Relaxed structures: amorphous Zn46Sn23Si17W14 oxide

A learned potential made each cell by melting and quenching, and DFT then relaxed it at 0 K.

A cell of the glass, with its volume free (O62Si7Sn8W5Zn17), relaxed in r2SCAN+rVV10:
99
Lattice="11.0171 0 0 0 11.0171 0 0 0 11.0171" pbc="T T T"
O 0.32 9.4 0.006
Si 6.515 4.589 0.106
Zn 8.608 8.359 0.089
O 7.393 0.734 0.199
O 5.823 3.098 0.158
Si 1.701 8.695 0.496
O 10.022 1.281 0.671
O 4.475 0.876 0.766
O 1.136 3.514 0.807
Si 2.934 0.378 0.877
O 4.247 7.039 1.012
Sn 9.975 3.311 1.102
O 2.814 9.745 1.25
O 10.005 5.316 1.252
O 8.977 9.842 1.284
Zn 6.283 7.2 1.355
O 1.477 7.521 1.551
W 8.527 0.461 1.683
O 6.545 5.075 1.651
Zn 3.416 5.448 1.667
O 8.256 7.232 1.656
Zn 5.034 2.362 1.827
O 8.207 2.786 1.889
O 2.079 1.171 1.972
O 3.666 3.675 2.403
Si 9.355 6.31 2.368
Zn 3.923 8.539 2.453
Sn 1.767 2.996 2.694
O 6.855 0.223 2.777
O 10.807 3.078 2.936
O 1.832 5.34 2.964
O 5.691 8.074 3.012
O 10.466 7.294 3.077
O 9.338 0.649 3.274
Sn 7.409 3.955 3.339
W 1.245 6.962 3.485
O 5.875 2.599 3.562
O 8.783 5.413 3.636
O 4.232 0.299 3.831
O 2.588 8.102 3.799
Zn 4.601 4.009 4.19
W 5.882 0.358 4.322
O 6.11 5.255 4.317
Zn 10.111 2.026 4.396
O 1.75 2.653 4.609
Sn 6.253 7.277 4.7
O 8.452 3.055 5
O 6.138 9.777 5.132
O 0.878 6.609 5.217
O 3.319 4.628 5.408
O 7.908 7.276 5.718
O 10.992 0.876 5.771
Zn 8.624 5.456 5.811
O 6.097 1.369 5.868
Si 2.189 3.525 5.868
O 4.883 7.392 6.095
O 9.4 9.604 6.581
Sn 7.423 2.566 6.727
O 1.027 4.282 6.697
O 2.952 2.427 6.822
Zn 4.088 5.813 6.766
O 7.261 4.524 6.945
Zn 5.233 9.216 6.864
W 10.11 0.102 7.093
Sn 0.695 6.189 7.227
O 3.527 9.975 7.33
O 8.786 1.258 7.411
O 9.722 5.908 7.354
Zn 8.413 8.078 7.447
O 0.676 8.162 7.583
Zn 2.562 8.467 7.759
O 4.425 4.274 8.039
O 2.745 6.476 8.027
O 6.881 9.136 8.086
Si 3.539 2.955 8.219
O 6.714 2.455 8.61
Zn 6.324 4.488 8.604
O 10.987 10.849 8.661
Zn 3.372 10.949 8.909
O 2.098 3.288 9.025
O 4.835 7.98 8.984
O 4.166 1.76 9.063
Zn 9.196 5.735 9.275
Zn 10.943 8.618 9.255
O 0.443 5.81 9.364
O 9.199 7.748 9.376
Si 6.008 9.014 9.462
O 5.293 10.489 9.626
Sn 3.774 6.69 9.999
Sn 5.897 1.353 10.094
O 10.444 3.551 10.108
W 1.126 4.308 10.123
O 2.366 8.171 10.125
O 7.874 4.685 10.228
O 5.504 5.511 10.177
O 2.21 0.421 10.425
Zn 0.254 0.335 10.592
O 2.627 5.228 10.841
O 6.67 8.486 10.827

A cell of the glass, with its volume free (O62Si6Sn9W5Zn17), relaxed in r2SCAN+rVV10:
99
Lattice="10.7832 0 0 0 10.7832 0 0 0 10.7832" pbc="T T T"
O 9.315 6.585 0.134
O 1.249 6.231 0.31
O 4.216 6.25 0.293
O 8.957 1.473 0.391
O 9.023 9.425 0.483
O 6.453 2.711 0.638
O 3.581 3.498 0.785
Si 9.143 5.019 0.948
O 1.135 2.463 1.106
Si 8.953 7.952 1.075
O 2.911 8.756 1.331
Zn 6.094 8.961 1.462
O 7.482 7.629 1.579
O 7.699 4.832 1.685
Zn 9.64 0.279 1.831
O 3.112 0.738 1.866
W 2.699 2.514 1.978
O 0.669 10.383 2.019
O 10.25 4.955 2.116
Zn 3.775 6.858 2.059
O 10.034 7.816 2.305
Sn 0.695 6.432 2.433
Sn 6.562 3.205 2.485
W 2.285 9.854 2.545
O 2.466 5.65 2.705
Zn 6.883 6.336 2.94
O 5.261 7.646 2.873
O 6.024 10.168 2.927
O 10.137 1.906 3.145
O 4.574 2.88 3.101
O 8.695 10.201 3.345
O 7.272 1.66 3.537
O 1.542 8.293 3.532
O 1.931 3.019 3.572
Si 7.258 0.057 3.77
O 3.563 9.905 3.886
O 6.387 4.564 3.956
Zn 9.159 8.468 4.105
O 8.046 6.947 4.402
O 1.611 0.638 4.513
O 0.483 6.256 4.516
W 0.289 1.918 4.614
Zn 1.783 4.755 4.583
Sn 5.192 8.878 4.551
Sn 4.926 3.562 5.013
Si 1.046 7.716 5.014
O 6.879 10.049 5.219
O 0.292 3.572 5.464
O 5.403 7.12 5.484
O 10.574 8.623 5.497
O 3.355 4.587 5.585
O 4.799 1.597 5.703
Zn 3.101 0.377 5.753
O 10.04 1.014 5.775
Sn 7.136 6.218 5.997
O 2.284 7.482 6.001
O 4.261 9.626 6.253
O 7.238 2.033 6.479
O 5.824 4.668 6.561
Zn 4.149 5.78 6.839
Zn 10.65 10.133 6.752
Si 5.85 1.462 6.993
O 8.352 4.945 7.034
Zn 10.102 4.156 7.059
Zn 7.451 9.49 7.081
O 2.577 2.18 7.194
O 1.728 10.123 7.291
O 7.604 7.613 7.434
Zn 8.788 1.558 7.519
Sn 3.097 8.582 7.471
O 5.983 0.025 7.811
O 9.02 10.371 7.84
O 4.567 7.263 7.976
O 5.141 2.492 8.078
O 10.258 2.618 8.167
Zn 6.857 3.883 8.157
O 10.415 5.832 8.39
Zn 8.464 6.271 8.604
O 2.092 7.044 8.602
W 3.276 2.809 8.662
O 3.78 4.582 8.678
O 7.629 2.343 9.099
Zn 1.945 10.766 9.201
O 3.408 9.477 9.275
O 6.841 5.546 9.393
O 0.001 8.524 9.446
W 0.59 6.882 9.491
O 1.714 3.385 9.556
Zn 9.598 10.193 9.65
Sn 5.089 10.496 9.597
O 3.598 1.236 9.698
Sn 5.425 6.848 9.691
O 0.366 0.569 9.931
Sn 10.662 2.492 10.123
O 5.802 8.704 10.33
O 9.536 4.082 10.504
O 6.633 0.316 10.631
Si 7.435 1.75 10.572
Zn 2.855 4.998 10.57

A cell of the glass, with its volume free (O63Si6Sn8W6Zn17), relaxed in r2SCAN+rVV10:
100
Lattice="10.7922 0 0 0 10.7922 0 0 0 10.7922" pbc="T T T"
O 4.905 4.935 0.36
Sn 6.369 9.122 0.648
O 4.301 9.692 0.707
O 9.987 10.679 0.768
O 7.838 2.127 0.91
Zn 9.631 8.712 0.944
Sn 4.374 2.551 0.98
O 1.757 10.75 1.267
O 10.322 4.673 1.429
O 3.325 6.855 1.421
O 6.007 7.222 1.432
Si 4.735 6.098 1.456
Zn 1.108 3.389 1.6
O 2.972 3.576 1.853
O 7.946 8.907 1.852
O 0.407 8.356 2.134
W 0.284 0.139 2.314
Si 7.373 2.663 2.348
Si 4.207 10.193 2.279
O 3.829 0.957 2.435
O 5.763 2.72 2.413
O 5.875 10.217 2.423
O 0.052 1.907 2.543
O 7.941 4.171 2.579
Si 9.385 4.937 2.738
Sn 2.036 7.386 2.819
O 8.906 6.521 2.911
O 5.127 5.636 2.992
O 3.42 9.092 3.19
Sn 6.898 6.833 3.275
O 8.087 1.611 3.386
Zn 3.645 4.48 3.523
O 1.979 5.526 3.526
O 9.611 10.124 3.471
Sn 7.593 10.348 3.642
O 1.315 10.689 3.803
Zn 10.107 8.159 3.872
O 10.105 4.312 4.049
Zn 4.245 1.455 4.271
O 6.663 8.562 4.329
Zn 9.745 2.366 4.427
O 1.138 7.924 4.6
O 6.093 0.792 4.804
O 3.499 3.086 4.801
Zn 1.036 4.492 4.935
O 7.037 5.881 4.94
Sn 2.205 9.518 5.139
Zn 5.116 9.171 5.388
O 0.627 2.402 5.479
O 3.769 10.737 5.492
O 9.148 8 5.567
O 6.528 3.366 5.758
O 3.533 8.178 5.808
O 7.869 10.309 5.789
O 8.631 1.975 6.076
W 6.855 1.683 6.253
O 4.884 5.192 6.324
O 2.162 4.969 6.439
O 1.015 10.568 6.448
Zn 3.424 6.514 6.601
Si 0.938 1.427 6.735
Sn 3.793 3.539 6.711
O 8.566 4.555 6.709
W 6.934 5.221 6.681
W 8.011 8.686 6.73
O 5.032 1.947 7.089
O 5.973 9.112 7.202
O 7.33 7.009 7.262
Zn 3.895 0.437 7.407
O 2.409 1.869 7.391
Zn 9.533 3.194 7.664
O 10.624 1.599 7.892
Zn 0.161 9.621 7.932
O 0.969 7.76 7.99
O 7.131 1.218 8.096
O 9.051 9.224 8.061
Zn 1.445 4.831 8.205
O 6.413 4.739 8.362
O 4.266 7.093 8.368
Si 5.062 8.509 8.477
O 3.355 4.054 8.641
O 10.431 4.681 8.574
O 3.967 9.778 8.692
Zn 4.791 5.337 9.257
O 1.086 10.608 9.295
Zn 2.27 2.589 9.37
O 8.887 2.516 9.542
W 0.936 7.3 9.725
O 6.096 8.312 9.699
W 7.305 1.646 9.942
Zn 10.568 1.133 9.97
O 1.632 5.703 10.045
O 5.758 2.509 10.197
Sn 2.727 10.292 10.315
O 3.448 1.398 10.361
Zn 10.189 4.169 10.352
O 10.062 7.472 10.355
O 7.154 10.719 10.444
O 0.784 2.71 10.562
O 2.049 8.392 10.576

A cell of the glass, with its volume free (O62Si6Sn9W5Zn17), relaxed in r2SCAN+rVV10:
99
Lattice="10.8508 0 0 0 10.8508 0 0 0 10.8508" pbc="T T T"
Sn 4.228 6.306 0.031
Zn 0.605 6.798 0.02
O 2.346 2.256 0.263
O 5.694 7.756 0.467
O 2.558 7.303 0.587
O 6.644 2.953 0.672
O 3.96 9.667 0.991
Sn 3.383 0.719 1.109
Si 1.344 3.293 1.109
O 1.452 10.774 1.076
O 9.637 9.834 1.186
W 10.573 0.423 1.494
Si 5.259 8.855 1.615
O 4.595 5.378 1.736
O 0.14 7.443 1.691
O 8.88 1.563 1.768
O 2.217 4.354 1.872
O 6.415 9.883 2.094
O 4.486 1.988 2.152
O 0.577 2.394 2.225
O 8.172 6.769 2.264
Zn 6.355 2.362 2.421
Zn 9.447 8.271 2.374
Zn 1.853 7.677 2.471
Si 3.375 5.061 2.735
O 4.763 7.955 2.878
O 7.581 3.78 3.223
O 10.704 0.334 3.348
W 8.181 5.494 3.5
O 2.543 6.214 3.514
O 2.665 0.92 3.598
Zn 8.772 2.206 3.607
O 9.923 5.079 3.559
O 2.417 9.074 3.743
O 6.217 5.87 3.828
O 6.974 1.304 4.045
O 4.005 4.187 3.963
O 8.871 9.336 3.988
Sn 6.937 10.07 4.027
Zn 4.032 2.26 4.064
Si 5.45 7.268 4.207
Sn 0.948 1.843 4.286
O 4.818 10.585 4.627
O 6.478 8.335 4.783
W 3.066 10.218 4.888
O 10 2.482 5.034
O 1.641 3.588 4.981
Zn 10.795 4.442 5.21
Zn 5.385 4.698 5.23
Zn 2.602 5.464 5.322
O 8.219 5.994 5.29
O 4.419 6.754 5.339
O 1.774 0.544 5.803
O 4.937 2.576 5.798
Sn 9.403 9.529 5.939
O 7.562 10.58 5.99
O 0.458 8.835 6.13
Sn 6.55 1.451 6.222
O 10.604 5.981 6.334
O 3.146 9.375 6.513
Si 9.06 6.418 6.611
O 6.162 5.034 6.9
Zn 9.517 2.01 6.987
O 7.741 2.797 7.01
O 8.849 7.956 6.952
O 10.121 0.15 7.132
O 2.57 6.151 7.092
Zn 4.092 7.488 7.145
Zn 0.911 7.188 7.504
O 6.1 7.883 7.54
Sn 1.174 10.189 7.472
Zn 4.093 2.394 7.676
O 5.357 0.831 7.796
O 8.586 5.499 7.866
O 10.629 3.023 8.112
O 2.496 3.124 8.204
W 6.931 4.522 8.415
Zn 2.396 4.999 8.65
O 5.707 3.272 8.826
O 1.329 8.679 8.772
O 1.926 0.478 8.886
Zn 10.112 4.667 9.044
O 0.647 5.996 9.185
O 4.14 7.519 9.225
Sn 1.093 2.206 9.332
W 6.334 7.999 9.279
Si 5.802 0.489 9.362
O 6.321 5.9 9.506
O 5.696 9.739 9.546
O 7.349 0.878 9.601
O 8.374 3.799 9.601
O 8.017 8.139 9.568
Zn 2.733 8.716 10.045
O 3.695 4.616 10.088
O 4.659 1.158 10.339
O 10.292 1.342 10.587
Sn 8.303 2.164 10.748
Zn 4.88 3.203 10.721
O 0.465 3.801 10.713

A cell of the glass, with its volume free (O62Si7Sn8W5Zn17), relaxed in r2SCAN+rVV10:
99
Lattice="10.9721 0 0 0 10.9721 0 0 0 10.9721" pbc="T T T"
O 8.276 0.312 0.017
O 10.428 2.836 0.05
W 7.16 1.802 0.099
O 7.545 6.995 0.27
O 5.489 1.426 0.493
O 7.685 3.48 0.595
O 2.663 3.071 1.203
Si 3.592 4.433 1.239
Zn 0.866 2.557 1.304
Zn 2.461 7.589 1.396
O 3.479 0.315 1.533
O 9.949 8.163 1.466
W 8.656 7.006 1.646
O 4.47 8.482 1.585
Zn 10.688 10.024 1.582
O 2.914 5.806 1.895
O 0.904 0.678 2.072
O 9.329 5.419 2.107
O 1.656 9.2 2.095
O 7.681 1.547 2.163
O 6.901 9.886 2.167
Sn 8.739 3.467 2.34
Si 2.219 10.677 2.393
O 4.63 3.965 2.463
Zn 3.589 2.061 2.816
O 10.516 2.946 2.79
Si 7.827 0.058 2.888
W 5.676 8.542 2.852
O 7.584 7.534 3.025
O 9.402 10.66 2.995
O 5.31 6.885 3.571
O 7.516 4.106 3.706
Zn 3.95 5.437 3.688
Zn 0.564 1.759 3.837
O 2.614 0.072 3.923
Zn 5.883 3.181 3.9
O 2.166 2.9 3.997
O 4.963 1.575 4.115
O 5.066 9.569 4.139
Zn 6.842 5.801 4.348
O 7.397 0.221 4.459
Zn 9.373 0.112 5.026
O 2.615 5.321 5.082
O 5.237 4.648 5.164
Si 2.071 3.805 5.323
O 1.425 8.819 5.361
Sn 5.587 0.254 5.468
O 0.405 0.786 5.451
O 0.49 3.917 5.767
O 0.26 6.596 5.798
Zn 2.252 7.135 5.762
Sn 2.057 10.574 5.813
O 6.959 6.615 6.095
O 9.362 9.565 6.117
O 9.118 5.067 6.225
O 9.175 1.804 6.299
Zn 10.756 8.384 6.306
Si 10.727 5.214 6.428
O 3.992 7.705 6.394
O 2.851 2.993 6.54
Zn 5.002 6.131 6.517
O 6.15 1.893 6.612
Zn 4.902 3.398 6.64
O 3.882 10.74 6.553
O 6.23 9.808 6.813
Si 7.864 5.693 7.073
Zn 7.989 9.411 7.3
Sn 10.789 1.231 7.415
Sn 7.815 2.568 7.529
O 6.971 4.387 7.517
O 1.129 10.726 7.696
Sn 4.589 9.077 7.804
O 4.096 4.767 7.97
O 0.11 5.286 8.009
O 8.355 6.639 8.29
O 0.768 2.631 8.432
O 10.894 8.431 8.381
O 2.672 8.754 8.436
O 9.322 0.555 8.605
Sn 2.695 3.42 8.595
O 9.286 3.413 8.651
O 5.438 7.404 8.736
Zn 10.169 6.811 8.984
O 3.777 1.965 9.249
O 8.175 9.291 9.242
O 7.017 2.03 9.319
W 1.274 9.217 9.448
Zn 4.678 5.873 9.485
Zn 7.15 7.679 9.491
O 4.931 10.125 9.508
W 10.692 4.02 9.681
Si 9.12 10.472 9.814
O 1.563 4.374 9.95
O 1.994 10.698 10.284
O 10.074 5.544 10.442
Sn 3.858 0.46 10.489
O 10.51 10.021 10.508
O 1.502 7.939 10.66
O 4.331 4.714 10.828
